Relaxed structures from a DFT study of one Pt atom on free-standing monolayer 1H-MoS2 with a vacancy of one Mo and three of its S neighbours (cut from the upper face)

They can include metastable forms and reference structures, such as a clean host or a free molecule. Learned potentials proposed many of the starting structures, and made any amorphous part.

A slab (Mo26PtS51), relaxed in r2SCAN+rVV10:
78
Lattice="14.2758 8.2421 0 -14.2758 8.2421 0 0 0 17" pbc="T T F"
S -3.229 1.863 6.852
S -1.615 4.614 6.887
S 9.474 7.335 6.89
S 0.024 1.703 7.024
S -4.804 4.572 7.007
S 1.613 4.551 6.958
S 4.755 4.574 7.001
S 7.922 4.575 6.983
S -9.563 7.328 7.019
S -6.362 7.323 7.028
S -3.193 7.335 6.997
S -0.001 7.336 6.982
S 3.171 7.326 7.01
S 6.327 7.339 6.999
S -11.113 10.028 6.961
S -7.939 10.073 7.012
S -4.76 10.074 7.009
S -1.584 10.079 7
S 1.583 10.08 7.013
S 4.753 10.089 7.03
S 7.914 10.115 7.008
S -3.137 12.809 6.955
S 0.035 12.851 6.96
S 3.146 12.861 7.021
S -1.459 15.612 7.032
S -7.97 4.6 7.053
Mo -1.606 2.716 8.333
Mo 11.122 8.274 8.337
Mo 1.545 2.705 8.445
Mo -1.572 13.788 8.443
Mo -4.73 2.731 8.532
Mo -3.181 5.475 8.524
Mo -0.009 5.462 8.496
Mo 6.346 5.501 8.548
Mo 9.541 5.518 8.496
Mo -1.591 8.237 8.547
Mo 7.944 8.258 8.526
Mo 4.737 2.747 8.554
Mo -9.576 5.529 8.599
Mo -6.361 5.498 8.593
Mo 3.163 5.48 8.554
Mo -7.95 8.247 8.573
Mo -4.765 8.246 8.572
Mo 1.578 8.236 8.559
Mo 4.752 8.245 8.573
Mo -11.133 8.281 8.559
Mo -6.345 10.999 8.558
Mo -3.166 11.003 8.553
Mo -0.011 11.008 8.554
Mo 3.157 11.004 8.573
Mo 6.334 11.001 8.594
Mo 1.535 13.745 8.559
S -13.211 7.631 9.266
Pt -0.799 0.483 9.908
S -1.567 4.46 9.996
S 9.631 7.367 9.998
S -2.835 1.639 10.119
S 3.064 1.845 10.103
S -4.728 4.546 10.107
S 1.527 4.501 10.053
S -7.964 4.598 10.148
S 4.755 4.577 10.11
S 7.964 4.612 10.084
S -6.354 7.339 10.137
S -3.166 7.297 10.103
S -0.013 7.28 10.084
S 3.157 7.308 10.119
S 6.373 7.335 10.104
S -9.596 7.394 10.133
S -7.947 10.092 10.114
S -4.751 10.095 10.118
S -1.587 10.076 10.109
S 1.562 10.077 10.114
S 4.742 10.075 10.138
S 7.975 10.064 10.108
S -3.136 12.908 10.053
S -0.068 12.907 10.102
S 3.072 12.856 10.133

A slab (Mo26PtS51), relaxed in r2SCAN+rVV10:
78
Lattice="14.2758 8.2421 0 -14.2758 8.2421 0 0 0 17" pbc="T T F"
Pt -1.501 0.868 6.431
S -3.343 1.93 7.123
S -1.605 4.652 7.277
S 9.444 7.306 7.276
S -4.819 4.611 7.413
S 1.671 4.6 7.373
S 4.782 4.589 7.438
S -6.371 7.328 7.448
S -3.194 7.34 7.412
S 0.013 7.333 7.409
S 3.192 7.345 7.434
S 6.322 7.337 7.412
S -4.766 10.047 7.434
S -1.584 10.048 7.438
S -11.037 10.06 7.413
S -7.913 10.073 7.443
S 1.596 10.058 7.442
S 4.744 10.095 7.448
S 7.873 10.11 7.413
S -3.148 12.737 7.373
S -6.345 12.806 7.408
S 0.045 12.77 7.412
S -7.985 4.61 7.468
S -9.57 7.339 7.467
S 3.135 12.86 7.466
S 0.171 1.628 7.823
S -1.326 15.521 7.819
Mo -1.605 2.791 8.683
Mo 11.056 8.236 8.683
Mo -4.776 2.757 8.937
Mo 1.716 2.841 8.944
Mo -3.179 5.495 8.936
Mo 0.018 5.463 8.914
Mo 7.927 8.248 8.936
Mo -1.603 13.578 8.943
Mo -4.722 13.737 8.913
Mo -9.572 5.526 9.026
Mo -6.371 5.504 9.004
Mo 3.195 5.524 8.993
Mo 6.366 5.513 8.974
Mo -4.768 8.227 8.998
Mo -1.592 8.215 8.974
Mo 1.595 8.228 8.99
Mo -11.113 8.308 9.016
Mo -7.938 8.251 9.006
Mo 4.767 8.258 8.998
Mo -9.482 11.003 8.999
Mo -6.328 10.988 8.99
Mo -3.187 10.955 8.993
Mo 0.006 10.952 8.999
Mo 3.161 10.991 9.006
Mo 6.323 11.007 9.004
Mo 1.524 13.712 9.016
S -13.105 7.566 9.862
S -3.008 1.736 10.287
S -1.562 4.448 10.399
S 9.642 7.371 10.398
S -4.74 4.559 10.513
S 1.575 4.598 10.528
S 4.792 4.603 10.545
S 7.98 4.614 10.508
S -3.167 7.283 10.532
S -0.006 7.266 10.508
S 6.385 7.343 10.532
S -1.591 10.033 10.545
S 7.957 10.067 10.513
S -3.194 12.822 10.528
S 3.162 1.877 10.566
S -7.961 4.596 10.568
S -6.356 7.325 10.567
S 3.187 7.337 10.557
S -9.578 7.391 10.569
S 1.585 10.044 10.557
S -7.906 10.089 10.558
S -4.76 10.056 10.557
S 4.754 10.084 10.567
S -0.046 12.808 10.565
S 3.086 12.841 10.569

A slab (Mo26PtS51), relaxed in r2SCAN+rVV10:
78
Lattice="14.2758 8.2421 0 -14.2758 8.2421 0 0 0 17" pbc="T T F"
S 0.042 1.729 6.927
S -3.208 1.853 6.853
S -1.606 4.571 6.886
S 1.605 4.557 6.912
S 7.926 4.576 6.949
S 0.001 7.332 6.949
S 9.515 7.348 6.886
S -3.144 12.816 6.912
S -1.476 15.584 6.927
S -7.963 4.598 7.024
S -4.782 4.582 6.971
S 4.75 4.559 6.965
S -9.605 7.311 7.033
S -6.371 7.323 6.996
S -3.183 7.328 6.961
S 3.174 7.328 6.97
S 6.338 7.335 6.961
S -11.124 9.984 6.974
S -7.947 10.059 6.982
S -4.759 10.072 6.97
S -1.573 10.091 6.965
S 1.591 10.095 6.981
S 4.749 10.098 6.996
S 7.916 10.093 6.972
S 0.068 12.884 6.974
S 3.142 12.905 7.032
Pt -14.042 8.107 8.289
Mo -1.59 2.704 8.357
Mo 1.551 2.736 8.438
Mo 11.139 8.267 8.357
Mo -1.594 13.773 8.437
Mo -4.739 2.736 8.504
Mo -3.163 5.476 8.501
Mo -0.004 5.458 8.469
Mo 3.159 5.475 8.512
Mo 6.344 5.496 8.509
Mo 9.547 5.517 8.469
Mo -4.759 8.242 8.531
Mo -1.588 8.242 8.509
Mo 1.582 8.242 8.521
Mo 4.758 8.243 8.531
Mo 7.953 8.243 8.501
Mo -9.54 10.974 8.529
Mo -6.347 10.994 8.521
Mo -3.162 11.01 8.511
Mo 0.002 11.017 8.529
Mo -9.547 5.512 8.596
Mo -6.348 5.494 8.554
Mo -11.154 8.214 8.616
Mo -7.955 8.246 8.556
Mo 3.157 11.009 8.556
Mo 6.344 10.993 8.554
Mo 1.586 13.795 8.616
S -3.034 1.752 9.997
S -1.548 4.466 9.998
S 1.53 4.517 10.035
S 7.96 4.606 10.047
S -0.009 7.288 10.047
S 9.635 7.35 9.998
S -3.147 12.901 10.035
S 3.078 1.854 10.082
S -7.926 4.576 10.125
S -4.726 4.556 10.076
S 4.752 4.576 10.07
S -6.342 7.335 10.101
S -3.159 7.306 10.068
S 3.162 7.309 10.074
S 6.37 7.325 10.068
S -12.813 7.398 10.098
S -9.54 7.362 10.147
S -7.94 10.091 10.088
S -4.749 10.092 10.074
S -1.587 10.081 10.069
S 1.567 10.074 10.088
S 4.753 10.067 10.101
S 7.967 10.057 10.076
S 3.13 12.823 10.147
S -0.067 12.892 10.081

A slab (Mo26PtS51), relaxed in r2SCAN+rVV10:
78
Lattice="14.2758 8.2421 0 -14.2758 8.2421 0 0 0 17" pbc="T T F"
S 0.041 1.94 6.831
S -1.659 15.48 6.831
S -3.21 1.854 6.898
S -1.608 4.628 6.942
S 9.464 7.321 6.942
S -11.047 10.104 6.928
S -3.181 12.763 6.95
S 0.002 12.757 6.928
S -7.925 4.576 7.043
S -4.766 4.583 7.036
S 1.632 4.616 6.95
S 4.778 4.579 7.042
S -9.49 7.343 6.975
S 0.01 7.345 7.036
S -1.577 10.057 7.042
S 7.924 10.079 7.036
S -6.356 12.803 7.035
S 3.172 12.789 6.975
S -6.336 7.326 7.061
S -3.177 7.335 7.055
S 3.186 7.334 7.058
S 6.335 7.326 7.054
S -12.826 7.405 7.117
S -7.917 10.074 7.053
S -4.759 10.058 7.058
S 1.593 10.061 7.053
S 4.763 10.067 7.061
Pt -0.389 0.225 8.285
Mo -1.539 2.744 8.396
Mo 1.595 2.739 8.401
Mo 11.13 8.204 8.396
Mo -11.107 8.257 8.431
Mo -1.574 13.734 8.4
Mo 1.572 13.732 8.432
Mo 0.007 5.462 8.532
Mo -4.727 13.747 8.531
Mo -4.728 2.73 8.558
Mo -9.55 5.514 8.558
Mo -6.342 5.49 8.607
Mo -3.163 5.476 8.579
Mo 3.176 5.48 8.585
Mo 6.355 5.492 8.605
Mo -7.943 8.237 8.6
Mo -4.755 8.238 8.623
Mo -1.578 8.235 8.606
Mo 1.593 8.236 8.611
Mo 4.764 8.241 8.623
Mo 7.952 8.243 8.578
Mo -9.527 10.982 8.582
Mo -6.336 10.987 8.61
Mo -3.158 10.994 8.585
Mo 0.002 11.002 8.582
Mo 3.171 11.002 8.6
Mo 6.35 10.989 8.606
S -2.991 1.727 10.009
S -4.731 4.543 10.142
S -1.53 4.457 10.057
S 1.544 4.461 10.068
S -7.963 4.598 10.139
S -9.627 7.343 10.093
S 0.005 7.273 10.136
S 9.651 7.338 10.056
S -11.239 9.992 10.059
S 7.977 10.068 10.142
S -6.296 12.843 10.136
S -3.092 12.917 10.068
S 3.103 12.907 10.093
S 0.002 12.98 10.059
S 4.752 4.56 10.152
S -6.36 7.321 10.169
S -3.156 7.297 10.161
S 3.169 7.3 10.168
S 6.379 7.327 10.161
S -7.952 10.069 10.156
S -4.737 10.09 10.168
S -1.573 10.09 10.153
S 1.58 10.094 10.156
S 4.756 10.09 10.169

A slab (Mo26PtS51), relaxed in r2SCAN+rVV10:
78
Lattice="14.2758 8.2421 0 -14.2758 8.2421 0 0 0 17" pbc="T T F"
S 11.063 10.068 6.849
S 0.035 1.75 6.927
S -1.592 4.628 6.862
S 9.5 7.327 6.908
S -3.129 12.778 6.943
S -4.788 4.548 6.995
S 1.625 4.523 6.97
S 4.768 4.56 7.003
S -9.526 7.3 7.008
S -6.34 7.299 7.018
S -3.172 7.327 6.983
S 0.027 7.326 6.981
S 3.189 7.306 7.022
S 6.345 7.328 7.012
S -11.104 10.015 6.968
S -7.924 10.056 7.005
S -4.749 10.054 6.997
S -1.56 10.063 7
S 1.606 10.067 7.024
S 4.764 10.076 7.045
S 7.931 10.09 7.023
S -6.342 12.806 6.983
S 0.061 12.83 6.968
S 3.142 12.862 7.043
S 6.319 12.816 7.056
S -1.381 15.61 7.148
Mo -1.587 2.713 8.283
Mo 11.147 8.228 8.363
Mo -1.572 13.725 8.446
Mo -4.701 2.717 8.532
Mo 1.539 2.659 8.46
Mo -3.168 5.465 8.504
Mo 0.009 5.452 8.491
Mo -1.571 8.22 8.541
Mo 7.964 8.238 8.545
Mo -3.157 10.976 8.547
Mo -4.719 13.74 8.498
Mo -9.554 5.515 8.603
Mo -6.34 5.476 8.586
Mo 3.176 5.454 8.561
Mo 6.359 5.485 8.553
Mo -7.923 8.227 8.563
Mo -4.747 8.226 8.56
Mo 1.596 8.221 8.568
Mo 4.767 8.229 8.586
Mo -11.08 8.257 8.552
Mo -9.522 10.972 8.551
Mo -6.33 10.98 8.55
Mo 0.008 10.99 8.563
Mo 3.169 10.995 8.59
Mo 6.352 10.983 8.604
Mo 1.53 13.759 8.583
S -13.147 7.691 9.296
Pt -0.558 0.823 9.914
S -1.558 4.447 9.967
S 9.65 7.335 10.021
S -2.784 1.626 10.1
S 3.095 1.821 10.103
S -4.703 4.534 10.1
S 1.532 4.47 10.056
S 4.771 4.554 10.114
S -6.33 7.318 10.128
S -3.15 7.279 10.091
S 0.001 7.263 10.087
S 3.171 7.284 10.128
S 6.387 7.315 10.117
S -9.555 7.377 10.137
S -7.927 10.072 10.106
S -4.74 10.069 10.111
S -1.576 10.053 10.106
S 1.578 10.061 10.127
S 8.005 10.052 10.116
S -6.297 12.831 10.082
S -3.137 12.866 10.057
S -0.064 12.89 10.11
S 3.082 12.858 10.138
S 4.758 10.062 10.151
S 6.335 12.825 10.151

A slab (Mo26PtS51), relaxed in r2SCAN+rVV10:
78
Lattice="14.2758 8.2421 0 -14.2758 8.2421 0 0 0 17" pbc="T T F"
S -3.23 1.864 6.856
S -1.62 4.614 6.914
S 9.469 7.338 6.914
S 3.218 1.865 6.976
S -7.98 4.607 7.032
S -4.8 4.593 7
S 1.651 4.623 6.967
S 4.775 4.608 7.024
S 7.925 4.578 7.004
S -6.373 7.327 7.025
S -3.2 7.33 7.006
S -0.002 7.331 7.004
S 6.327 7.348 7.006
S -9.568 7.355 7.021
S 3.18 7.356 7.022
S -1.604 10.045 7.024
S -7.929 10.083 7.027
S -4.781 10.051 7.021
S 1.579 10.066 7.027
S 4.743 10.097 7.025
S 7.897 10.102 7
S -3.179 12.742 6.966
S -0.006 12.764 6.975
S 3.123 12.85 7.02
S 0.112 1.71 7.285
S -1.427 15.532 7.281
Pt -13.399 7.735 7.357
Mo -1.618 2.758 8.36
Mo 11.078 8.263 8.359
Mo -4.752 2.743 8.524
Mo 1.672 2.845 8.51
Mo -3.186 5.488 8.54
Mo 0.002 5.467 8.521
Mo 7.929 8.257 8.54
Mo -1.628 13.614 8.508
Mo -4.734 13.748 8.521
Mo 4.774 2.782 8.581
Mo -9.583 5.533 8.576
Mo -6.371 5.5 8.577
Mo 3.185 5.534 8.581
Mo 6.357 5.524 8.567
Mo -7.948 8.249 8.585
Mo -4.779 8.229 8.582
Mo -1.606 8.217 8.567
Mo 1.582 8.238 8.578
Mo 4.76 8.266 8.582
Mo -11.082 8.358 8.572
Mo -6.344 10.994 8.578
Mo -3.2 10.958 8.581
Mo -0.023 10.959 8.581
Mo 3.158 11 8.585
Mo 6.327 11.009 8.577
Mo 1.496 13.66 8.571
S -13.049 7.534 9.584
S -3.025 1.746 9.993
S -1.57 4.475 10.027
S 9.615 7.364 10.027
S 3.134 1.905 10.144
S -7.975 4.604 10.127
S -4.755 4.556 10.102
S 1.564 4.597 10.115
S 4.78 4.616 10.134
S 7.962 4.614 10.103
S -6.366 7.32 10.143
S -3.183 7.29 10.124
S -0.015 7.282 10.104
S 3.176 7.35 10.144
S -9.572 7.374 10.142
S 6.37 7.353 10.124
S -1.608 10.036 10.134
S -7.928 10.089 10.137
S -4.777 10.059 10.144
S 1.574 10.063 10.137
S 4.754 10.095 10.143
S 7.953 10.082 10.102
S -3.199 12.831 10.114
S -0.083 12.817 10.144
S 3.104 12.844 10.142
